Relaxed point defects in ScNiB4 (Cmmm)

Each is one defect in a periodic cell, named by the atoms that it adds and removes. Nearby atoms may have rearranged, and its site needn't be the most stable one. Unless it was free, the lattice is the bulk crystal's, which may come from another functional.

One interstitial H atom (B16HNi4Sc4), relaxed in PBE with the lattice free:
25
Lattice="0 0 6.5293 0.0074 -9.1306 0 3.5702 13.693 -3.2647" pbc="T T T"
B 3.565 5.431 -1.652
B 1.958 6.006 -1.66
B 2.691 9.129 -1.66
B 3.562 12.826 -1.652
B 1.961 3.125 -1.625
Sc 0.025 -6.39 -0.008
Sc 0.066 -2.777 0.001
Ni 1.261 -0.043 -0.033
Ni 2.306 4.6 -0.033
Sc 3.502 7.333 0.001
Sc 3.542 10.946 -0.008
B 0.871 -4.571 1.613
B 1.604 -1.443 1.616
B 1.601 1.417 1.587
B 1.966 3.14 1.587
B 3.576 5.424 1.613
B 1.963 5.999 1.616
B 2.696 9.128 1.613
H 1.784 2.278 2.69
Ni 1.269 -0.036 3.249
Ni 2.298 4.593 3.249
B 0.877 -4.572 4.869
B 1.609 -1.449 4.87
B 0.003 -0.874 4.877
B 1.607 1.432 4.904
